Relaxed point defects in Cu2ZnGeTe3S (Cm)

Each is one defect in a periodic cell, named by the atoms that it adds and removes. Nearby atoms may have rearranged, and its site needn't be the most stable one. Unless it was free, the lattice is the bulk crystal's, which may come from another functional.

One interstitial S atom (Cu12Ge6S7Te18Zn6, charge -2), loosely relaxed in HSE06:
49
Lattice="4.0355 -8.263 -5.7818 4.1492 -8.263 5.7747 -8.1847 -8.263 0.0071" pbc="T T T"
S -0.095 -12.427 -4.427
S -4.073 -16.515 -4.347
Zn 1.929 -12.347 -3.172
Ge -1.929 -12.353 -3.079
Ge 2.278 -8.213 -2.969
Zn -2.195 -16.527 -2.935
Te 2.028 -18.567 -1.483
Te 6.225 -14.557 -1.499
Te 2.098 -14.424 -1.547
Te -2.03 -10.352 -1.462
Te 1.984 -10.339 -1.516
Te -6.111 -10.234 -1.503
Te 1.988 -6.07 -1.506
Te -1.93 -14.33 -1.435
Te -2.036 -6.236 -1.38
Te -2.186 -18.601 -1.278
Cu -4.126 -13.613 -0.208
Cu -0.022 -18.338 0.034
Cu 4.138 -14.413 -0.041
Cu -4.117 -10.567 -0.015
Cu -4.16 -6.031 0.039
Cu 0.097 -22.959 0.059
Cu 4.008 -18.843 0.088
Te -3.812 -16.198 0.111
Cu 0.147 -14.655 0.064
Cu 3.821 -10.866 0.145
Cu -0.027 -10.135 0.084
Cu 0.03 -6.395 0.122
Cu 0.089 -1.812 0.072
Te 0.084 -20.648 1.211
Te 4.304 -16.596 1.275
S 0.343 -16.509 1.319
Te 0.156 -12.4 1.28
Te -4.09 -8.301 1.259
Te 0.195 -4.123 1.281
S 4.04 -12.684 1.441
S -0.152 -8.279 1.397
S -4.056 -12.244 1.524
S 3.546 -9.306 1.907
Ge -1.849 -16.547 2.312
Zn 2.115 -16.525 2.742
Zn 6.017 -12.265 2.695
Zn -2.063 -12.454 2.791
Ge 2.242 -12.472 2.836
Zn 1.687 -8.401 2.801
Ge -1.983 -8.256 2.757
Ge -5.906 -12.382 2.888
Te -1.962 -14.574 4.227
Te 2.088 -10.48 4.483

Cu in place of one Ge atom (Cu13Ge5S6Te18Zn6, charge -3), loosely relaxed in r2SCAN+rVV10:
48
Lattice="4.0355 -8.263 -5.7818 4.1492 -8.263 5.7747 -8.1847 -8.263 0.0071" pbc="T T T"
S -4.122 -16.546 -4.518
S -0.043 -12.376 -4.46
Zn -2.296 -16.536 -3.181
Cu 2.292 -8.274 -3.16
Ge -1.913 -12.389 -3.074
Zn 1.883 -12.278 -3.026
Te -2.053 -18.584 -1.483
Te 2.065 -18.587 -1.499
Te -2.06 -14.469 -1.509
Te 6.111 -14.464 -1.473
Te 2.046 -14.429 -1.521
Te -6.115 -10.362 -1.538
Te -2.037 -10.315 -1.489
Te 2.049 -10.228 -1.52
Te 2.042 -6.289 -1.545
Te -2.04 -6.202 -1.476
Cu -0.008 -22.958 0.003
Cu -0.001 -18.368 0.002
Cu -0.004 -14.69 -0.023
Cu -4.152 -14.227 -0.028
Cu 4.038 -10.573 -0.014
Cu -4.091 -10.547 0.004
Cu 0.033 -10.119 -0.007
Cu 0.042 -6.41 0.005
Cu -4.104 -5.953 0.008
Cu 0.044 -1.868 -0.015
Cu 4.082 -18.748 0.065
Cu 4.043 -14.287 0.051
Te 0.071 -20.67 1.173
Te -4.035 -16.528 1.15
Te 0.063 -12.417 1.189
Te -4.018 -8.265 1.184
Te 0.043 -4.134 1.197
S 0.015 -16.522 1.31
Te 4.222 -16.514 1.27
S -4.078 -12.399 1.304
S 4.104 -12.406 1.307
S 0.004 -8.276 1.296
Zn 2.004 -16.518 2.592
Ge -1.868 -16.522 2.698
Zn 6.019 -12.51 2.73
Ge -5.958 -12.399 2.705
Zn -2.147 -12.381 2.664
Ge 2.245 -12.393 2.714
Ge -1.848 -8.251 2.707
Zn 1.939 -8.264 2.663
Te -1.996 -14.437 4.282
Te 2.101 -10.318 4.319

Cu in place of one Ge atom (Cu13Ge5S6Te18Zn6, charge -1), loosely relaxed in r2SCAN+rVV10:
48
Lattice="4.0355 -8.263 -5.7818 4.1492 -8.263 5.7747 -8.1847 -8.263 0.0071" pbc="T T T"
S -4.087 -16.607 -4.474
S -0.062 -12.389 -4.458
Cu 2.276 -8.227 -3.188
Zn -2.252 -16.531 -3.13
Ge -1.916 -12.396 -3.058
Zn 1.875 -12.295 -3.053
Te 2.079 -6.273 -1.551
Te -2.041 -18.58 -1.451
Te 2.074 -18.576 -1.471
Te -2.054 -14.46 -1.471
Te 2.067 -14.421 -1.5
Te -6.05 -10.37 -1.522
Te -2.003 -10.289 -1.51
Te 2.033 -10.229 -1.544
Te -2.003 -6.198 -1.474
Te 6.169 -14.467 -1.45
Cu 0.062 -23.012 0.039
Cu 0.009 -18.399 0.034
Cu 0.015 -14.683 -0.003
Cu 4.081 -14.286 0.037
Cu -4.148 -14.222 0.004
Cu 4.008 -10.591 -0.042
Cu -4.025 -10.533 0.031
Cu 0.027 -10.138 0.016
Cu 0.081 -6.407 0.018
Cu -4.061 -5.976 0.017
Cu 0.117 -1.883 -0.015
Cu 4.12 -18.761 0.059
Te 0.076 -20.705 1.193
Te -4.024 -16.535 1.155
Te 0.066 -12.413 1.197
Te -4.002 -8.263 1.208
Te 0.059 -4.147 1.206
S -0.01 -16.528 1.318
Te 4.204 -16.531 1.266
S -4.095 -12.391 1.331
S 4.089 -12.412 1.31
S 0.02 -8.278 1.309
Zn 1.975 -16.487 2.583
Ge -1.88 -16.526 2.708
Zn 5.998 -12.484 2.715
Ge -5.968 -12.383 2.742
Ge 2.238 -12.372 2.731
Zn -2.176 -12.349 2.69
Zn 1.96 -8.258 2.676
Ge -1.842 -8.24 2.726
Te -1.949 -14.438 4.292
Te 2.142 -10.306 4.335

Cu in place of one Ge atom (Cu13Ge5S6Te18Zn6, charge +1), loosely relaxed in r2SCAN+rVV10:
48
Lattice="4.0355 -8.263 -5.7818 4.1492 -8.263 5.7747 -8.1847 -8.263 0.0071" pbc="T T T"
S -4.089 -16.52 -4.458
S -0.057 -12.4 -4.483
Cu 2.24 -8.252 -3.224
Zn -2.246 -16.524 -3.118
Ge -1.925 -12.399 -3.073
Zn 1.852 -12.323 -3.086
Te 2.031 -10.231 -1.573
Te -2.069 -18.587 -1.472
Te 2.046 -18.59 -1.477
Te -2.06 -14.459 -1.476
Te 6.179 -14.471 -1.45
Te 2.064 -14.427 -1.491
Te -6.084 -10.357 -1.501
Te -2.009 -10.291 -1.513
Te 2.029 -6.298 -1.539
Te -2 -6.22 -1.52
Cu 0.096 -22.966 -0.002
Cu 4.102 -18.781 0.023
Cu -0.023 -18.39 0.016
Cu -0.001 -14.657 0.001
Cu 4.089 -14.268 0.042
Cu -4.186 -14.207 -0.047
Cu 3.989 -10.564 -0.036
Cu -4.046 -10.535 0.011
Cu 0.032 -10.124 -0.01
Cu 0.025 -6.396 0.02
Cu -4.038 -6.005 0.008
Cu 0.081 -1.816 0.017
Te -4.029 -16.524 1.149
Te 0.066 -20.686 1.182
Te 4.189 -16.535 1.233
Te 0.063 -12.395 1.18
Te -4.01 -8.277 1.208
Te 0.078 -4.123 1.182
S -0.031 -16.524 1.297
S -4.1 -12.403 1.31
S 4.076 -12.397 1.31
S 0.004 -8.274 1.312
Zn 1.948 -16.524 2.548
Ge -1.888 -16.527 2.688
Zn 6.016 -12.478 2.691
Ge -5.961 -12.395 2.736
Ge 2.22 -12.362 2.721
Zn -2.183 -12.346 2.664
Ge -1.859 -8.25 2.733
Zn 1.951 -8.248 2.668
Te -1.914 -14.436 4.261
Te 2.143 -10.298 4.327

Cu in place of one Ge atom (Cu13Ge5S6Te18Zn6, charge -2, atomic moments summing to 0.8 μB), loosely relaxed in r2SCAN+rVV10:
48
Lattice="4.0355 -8.263 -5.7818 4.1492 -8.263 5.7747 -8.1847 -8.263 0.0071" pbc="T T T"
S -4.102 -16.585 -4.504
S -0.058 -12.38 -4.468
Zn -2.272 -16.538 -3.161
Cu 2.278 -8.245 -3.186
Ge -1.915 -12.394 -3.075
Zn 1.879 -12.292 -3.052
Te 2.054 -6.281 -1.551
Te -2.052 -18.583 -1.473
Te 2.063 -18.58 -1.499
Te -2.06 -14.464 -1.499
Te 6.138 -14.457 -1.47
Te 2.056 -14.427 -1.517
Te -6.084 -10.364 -1.537
Te -2.02 -10.305 -1.509
Te 2.043 -10.226 -1.545
Te -2.029 -6.197 -1.483
Cu 0.026 -22.99 0.013
Cu 0 -18.381 0.01
Cu 0.004 -14.688 -0.024
Cu 4.061 -14.283 0.037
Cu -4.153 -14.223 -0.019
Cu 4.019 -10.582 -0.03
Cu -4.06 -10.537 0.006
Cu 0.031 -10.125 -0.005
Cu 0.053 -6.409 -0.002
Cu -4.091 -5.961 0.002
Cu 0.072 -1.882 -0.032
Cu 4.091 -18.752 0.051
Te -4.031 -16.53 1.147
Te 0.075 -20.689 1.173
Te 0.069 -12.412 1.178
Te -4.014 -8.26 1.185
Te 0.047 -4.14 1.19
S -0.002 -16.523 1.307
Te 4.202 -16.521 1.263
S -4.095 -12.392 1.308
S 4.097 -12.408 1.304
S 0.008 -8.274 1.294
Zn 1.984 -16.502 2.584
Ge -1.876 -16.528 2.695
Zn 6.014 -12.496 2.718
Ge -5.969 -12.388 2.713
Zn -2.162 -12.364 2.659
Ge 2.242 -12.382 2.717
Zn 1.946 -8.255 2.663
Ge -1.849 -8.243 2.704
Te -1.976 -14.44 4.273
Te 2.111 -10.311 4.316

Cu in place of one Ge atom (Cu13Ge5S6Te18Zn6, atomic moments summing to 0.8 μB), loosely relaxed in r2SCAN+rVV10:
48
Lattice="4.0355 -8.263 -5.7818 4.1492 -8.263 5.7747 -8.1847 -8.263 0.0071" pbc="T T T"
S -4.08 -16.553 -4.462
S -0.051 -12.395 -4.474
Cu 2.252 -8.249 -3.206
Zn -2.242 -16.527 -3.118
Ge -1.908 -12.402 -3.063
Zn 1.865 -12.306 -3.067
Te -2.043 -18.587 -1.459
Te 2.067 -18.587 -1.473
Te -2.05 -14.461 -1.468
Te 6.183 -14.471 -1.45
Te 2.078 -14.425 -1.497
Te -6.062 -10.359 -1.504
Te -1.996 -10.298 -1.509
Te 2.043 -10.231 -1.546
Te 2.065 -6.29 -1.541
Te -1.989 -6.217 -1.496
Cu 0.091 -22.983 0.017
Cu 4.117 -18.77 0.039
Cu 0.004 -18.394 0.028
Cu 0.019 -14.677 -0.003
Cu 4.096 -14.274 0.043
Cu -4.16 -14.214 -0.014
Cu 4.014 -10.581 -0.029
Cu -4.026 -10.533 0.023
Cu 0.038 -10.134 0.009
Cu 0.063 -6.406 0.025
Cu -4.036 -5.994 0.014
Cu 0.102 -1.847 0.008
Te 0.083 -20.693 1.189
Te -4.022 -16.532 1.155
Te 0.077 -12.411 1.186
Te -3.998 -8.27 1.21
Te 0.078 -4.133 1.195
S -0.018 -16.528 1.311
Te 4.193 -16.536 1.253
S -4.085 -12.396 1.324
S 4.097 -12.408 1.316
S 0.018 -8.281 1.317
Zn 1.96 -16.515 2.574
Ge -1.88 -16.528 2.7
Zn 6.028 -12.477 2.706
Ge -5.952 -12.389 2.739
Ge 2.239 -12.373 2.728
Zn -2.164 -12.348 2.674
Zn 1.963 -8.258 2.677
Ge -1.845 -8.249 2.734
Te -1.919 -14.439 4.275
Te 2.15 -10.308 4.33

Cu in place of one Ge atom (Cu13Ge5S6Te18Zn6, charge +1), relaxed in HSE06:
48
Lattice="4.0355 -8.263 -5.7818 4.1492 -8.263 5.7747 -8.1847 -8.263 0.0071" pbc="T T T"
S -0.088 -12.401 -4.458
S -4.049 -16.512 -4.445
Cu 2.23 -8.24 -3.265
Zn -2.203 -16.515 -3.113
Ge -1.938 -12.407 -3.074
Zn 1.859 -12.321 -3.097
Te 2.006 -10.214 -1.58
Te -1.994 -6.203 -1.551
Te -2.085 -18.609 -1.488
Te 2.036 -18.575 -1.494
Te 6.185 -14.46 -1.459
Te -2.068 -14.434 -1.484
Te 2.075 -14.443 -1.516
Te -6.062 -10.331 -1.528
Te -2.006 -10.308 -1.548
Te 1.996 -6.307 -1.515
Cu 0.116 -22.968 -0.012
Cu 4.095 -18.778 0.022
Cu -0.04 -18.401 0.014
Cu 0.01 -14.665 -0.013
Cu 4.083 -14.266 0.05
Cu -4.205 -14.194 -0.047
Cu 3.96 -10.581 -0.049
Cu -4.031 -10.537 0.017
Cu 0.009 -10.133 0.002
Cu -0.002 -6.395 0.048
Cu -4.035 -6.011 0.009
Cu 0.108 -1.802 0.012
Te -4.011 -16.53 1.148
Te 0.086 -20.691 1.195
Te 4.169 -16.535 1.246
Te 0.107 -12.403 1.182
Te -3.97 -8.277 1.215
Te 0.121 -4.11 1.182
S -0.076 -16.526 1.313
S 4.057 -12.393 1.346
S -4.119 -12.402 1.351
S -0.023 -8.281 1.357
Zn 1.918 -16.518 2.543
Ge -1.909 -16.526 2.681
Zn 6.031 -12.479 2.696
Ge -5.963 -12.401 2.746
Ge 2.219 -12.355 2.73
Zn -2.159 -12.339 2.658
Ge -1.867 -8.257 2.743
Zn 1.973 -8.254 2.674
Te -1.897 -14.454 4.227
Te 2.152 -10.317 4.323

Cu in place of one Ge atom (Cu13Ge5S6Te18Zn6, atomic moments summing to 0.8 μB), relaxed in HSE06:
48
Lattice="4.0355 -8.263 -5.7818 4.1492 -8.263 5.7747 -8.1847 -8.263 0.0071" pbc="T T T"
S -4.045 -16.546 -4.439
S -0.077 -12.401 -4.444
Cu 2.24 -8.236 -3.244
Zn -2.196 -16.519 -3.114
Ge -1.919 -12.406 -3.064
Zn 1.886 -12.304 -3.078
Te 2.01 -10.215 -1.553
Te -2.061 -18.609 -1.476
Te 2.058 -18.576 -1.49
Te 6.188 -14.457 -1.455
Te -2.054 -14.434 -1.478
Te 2.086 -14.444 -1.523
Te -6.046 -10.335 -1.532
Te -2 -10.311 -1.546
Te 2.04 -6.296 -1.523
Te -1.986 -6.196 -1.523
Cu 3.982 -10.599 -0.051
Cu 0.111 -22.986 0.011
Cu 4.113 -18.773 0.039
Cu -0.015 -18.404 0.027
Cu 0.029 -14.68 -0.013
Cu -4.178 -14.204 -0.015
Cu -4.021 -10.538 0.027
Cu 0.006 -10.14 0.017
Cu 0.04 -6.403 0.045
Cu -4.036 -5.999 0.014
Cu 0.128 -1.827 0.006
Cu 4.087 -14.279 0.052
Te 0.107 -20.699 1.201
Te -4.003 -16.54 1.154
Te 0.125 -12.413 1.192
Te -3.956 -8.271 1.217
Te 0.12 -4.122 1.199
S -0.062 -16.528 1.33
Te 4.177 -16.546 1.259
S -4.109 -12.396 1.367
S 4.077 -12.406 1.351
S -0.009 -8.285 1.36
Zn 1.944 -16.499 2.562
Ge -1.901 -16.527 2.694
Zn 6.046 -12.479 2.709
Ge 2.242 -12.365 2.737
Zn -2.141 -12.346 2.667
Ge -1.85 -8.258 2.743
Zn 1.984 -8.259 2.684
Ge -5.958 -12.396 2.752
Te -1.907 -14.457 4.242
Te 2.161 -10.328 4.324

Cu in place of one Ge atom (Cu13Ge5S6Te18Zn6, charge -1, atomic moments summing to 1.6 μB), relaxed in HSE06:
48
Lattice="4.0355 -8.263 -5.7818 4.1492 -8.263 5.7747 -8.1847 -8.263 0.0071" pbc="T T T"
S -4.068 -16.52 -4.465
S -0.091 -12.396 -4.444
Cu 2.239 -8.25 -3.234
Zn -2.222 -16.523 -3.141
Ge -1.932 -12.4 -3.07
Zn 1.873 -12.295 -3.067
Te 2.021 -10.209 -1.55
Te -2.076 -18.608 -1.494
Te 2.041 -18.573 -1.513
Te -2.068 -14.436 -1.499
Te 2.059 -14.446 -1.538
Te 6.154 -14.449 -1.473
Te -6.093 -10.333 -1.542
Te -2.033 -10.328 -1.531
Te 2.018 -6.308 -1.525
Te -2.016 -6.192 -1.521
Cu 0.079 -22.964 -0.013
Cu 4.083 -18.773 0.031
Cu -0.03 -18.39 0.009
Cu 0.006 -14.682 -0.021
Cu 4.056 -14.285 0.045
Cu -4.189 -14.202 -0.029
Cu 3.989 -10.592 -0.032
Cu -4.064 -10.549 0.011
Cu 0.004 -10.13 -0.004
Cu 0.019 -6.399 0.039
Cu -4.072 -5.989 0.007
Cu 0.076 -1.822 0
Te 0.092 -20.683 1.195
Te -4.01 -16.534 1.152
Te 0.106 -12.409 1.184
Te -3.972 -8.273 1.202
Te 0.102 -4.115 1.196
S -0.06 -16.526 1.331
Te 4.174 -16.539 1.25
S 4.062 -12.41 1.35
S -4.125 -12.397 1.358
S -0.024 -8.28 1.352
Zn 1.961 -16.518 2.57
Ge -1.902 -16.531 2.686
Zn 6.036 -12.498 2.713
Ge -5.968 -12.4 2.739
Zn -2.142 -12.358 2.651
Ge 2.228 -12.38 2.726
Ge -1.864 -8.257 2.726
Zn 1.969 -8.258 2.676
Te -1.939 -14.461 4.229
Te 2.125 -10.335 4.308

Cu in place of one Ge atom (Cu13Ge5S6Te18Zn6, charge -2, atomic moments summing to 0.8 μB), relaxed in HSE06:
48
Lattice="4.0355 -8.263 -5.7818 4.1492 -8.263 5.7747 -8.1847 -8.263 0.0071" pbc="T T T"
S -4.055 -16.599 -4.509
S -0.085 -12.385 -4.435
Zn -2.238 -16.529 -3.163
Cu 2.294 -8.213 -3.217
Ge -1.925 -12.394 -3.074
Zn 1.895 -12.259 -3.046
Te -6.069 -10.349 -1.581
Te -2.062 -18.6 -1.491
Te 2.054 -18.567 -1.523
Te -2.056 -14.437 -1.514
Te 2.064 -14.438 -1.543
Te 6.145 -14.445 -1.481
Te -2.034 -10.332 -1.527
Te 2.013 -10.178 -1.542
Te 2.053 -6.306 -1.534
Te -2.032 -6.175 -1.498
Cu 0.092 -1.883 -0.058
Cu 0.049 -22.995 0.012
Cu 4.091 -18.76 0.037
Cu -0.012 -18.39 0.015
Cu 0.015 -14.686 -0.029
Cu 4.053 -14.296 0.047
Cu -4.163 -14.201 -0.013
Cu 3.996 -10.592 -0.045
Cu -4.065 -10.545 0.012
Cu 0.004 -10.12 0.002
Cu 0.055 -6.406 0.007
Cu -4.106 -5.962 -0.002
Te -4.003 -16.527 1.147
Te 0.105 -20.695 1.186
Te 0.101 -12.408 1.181
Te -3.968 -8.26 1.191
Te 0.064 -4.131 1.21
S -0.042 -16.521 1.333
Te 4.194 -16.544 1.266
S 4.063 -12.408 1.339
S -0.022 -8.269 1.343
S -4.139 -12.385 1.367
Zn 1.988 -16.5 2.584
Ge -1.893 -16.532 2.685
Zn 6.023 -12.526 2.723
Ge -5.994 -12.39 2.733
Zn -2.149 -12.359 2.652
Ge 2.231 -12.389 2.72
Zn 1.97 -8.253 2.664
Ge -1.854 -8.244 2.713
Te -1.975 -14.463 4.229
Te 2.122 -10.337 4.289

Cu in place of one Ge atom (Cu13Ge5S6Te18Zn6, charge -3), relaxed in HSE06:
48
Lattice="4.0355 -8.263 -5.7818 4.1492 -8.263 5.7747 -8.1847 -8.263 0.0071" pbc="T T T"
S -4.079 -16.542 -4.542
S -0.086 -12.379 -4.424
Zn -2.283 -16.535 -3.189
Cu 2.317 -8.272 -3.173
Ge -1.929 -12.39 -3.068
Zn 1.886 -12.245 -3.009
Te 2.047 -14.445 -1.561
Te -6.099 -10.339 -1.577
Te -2.068 -18.598 -1.5
Te 2.059 -18.569 -1.523
Te -2.064 -14.445 -1.523
Te 6.122 -14.436 -1.494
Te -2.037 -10.34 -1.51
Te 2.047 -10.203 -1.513
Te 2.048 -6.309 -1.542
Te -2.035 -6.182 -1.484
Cu 0.024 -22.948 -0.014
Cu -0.015 -18.374 0.001
Cu 0.008 -14.693 -0.03
Cu 4.029 -14.303 0.043
Cu -4.172 -14.203 -0.019
Cu -4.086 -10.551 0.004
Cu 4.02 -10.604 -0.008
Cu 0.027 -10.127 -0.005
Cu 0.059 -6.404 0.013
Cu -4.113 -5.956 0.009
Cu 0.058 -1.868 -0.036
Cu 4.085 -18.745 0.058
Te -4.005 -16.533 1.147
Te 0.097 -20.671 1.192
Te 0.086 -12.424 1.199
Te -3.977 -8.267 1.195
Te 0.058 -4.123 1.215
S -0.03 -16.523 1.344
Te 4.219 -16.521 1.274
S -0.022 -8.278 1.337
S -4.13 -12.386 1.366
S 4.062 -12.428 1.362
Zn 2.02 -16.513 2.581
Ge -1.89 -16.525 2.687
Ge -5.992 -12.389 2.72
Zn -2.138 -12.374 2.661
Ge 2.224 -12.403 2.726
Ge -1.853 -8.254 2.708
Zn 1.965 -8.256 2.66
Zn 6.02 -12.531 2.751
Te -1.981 -14.46 4.237
Te 2.108 -10.34 4.288
